Relaxed crystal structures

HgAs2 (P-3m1), relaxed in r2SCAN+rVV10:
{"group": "P-3m1", "cell": {"a": 3.551, "c": 7.384}, "sites": [["Hg", "1a", 0, 0, 0], ["As", "2d", "1/3", "2/3", 0.4067]]}

CdAs2 (P-3m1), relaxed in r2SCAN+rVV10:
{"group": "P-3m1", "cell": {"a": 3.753, "c": 5.307}, "sites": [["Cd", "1a", 0, 0, 0], ["As", "2d", "1/3", "2/3", 0.3646]]}

CdSb2 (P-3m1), relaxed in r2SCAN+rVV10:
{"group": "P-3m1", "cell": {"a": 4.177, "c": 5.486}, "sites": [["Cd", "1a", 0, 0, 0], ["Sb", "2d", "1/3", "2/3", 0.3392]]}

ZnAs2 (P-3m1), relaxed in r2SCAN+rVV10:
{"group": "P-3m1", "cell": {"a": 3.665, "c": 4.797}, "sites": [["Zn", "1a", 0, 0, 0], ["As", "2d", "1/3", "2/3", 0.3379]]}

Hg2Sb3 (P-31m), relaxed in r2SCAN+rVV10:
{"group": "P-31m", "cell": {"a": 6.95, "c": 8.062}, "sites": [["Hg", "1a", 0, 0, 0], ["Hg", "3f", 0.5, 0, 0], ["Sb", "6k", 0.3334, 0, 0.3971]]}
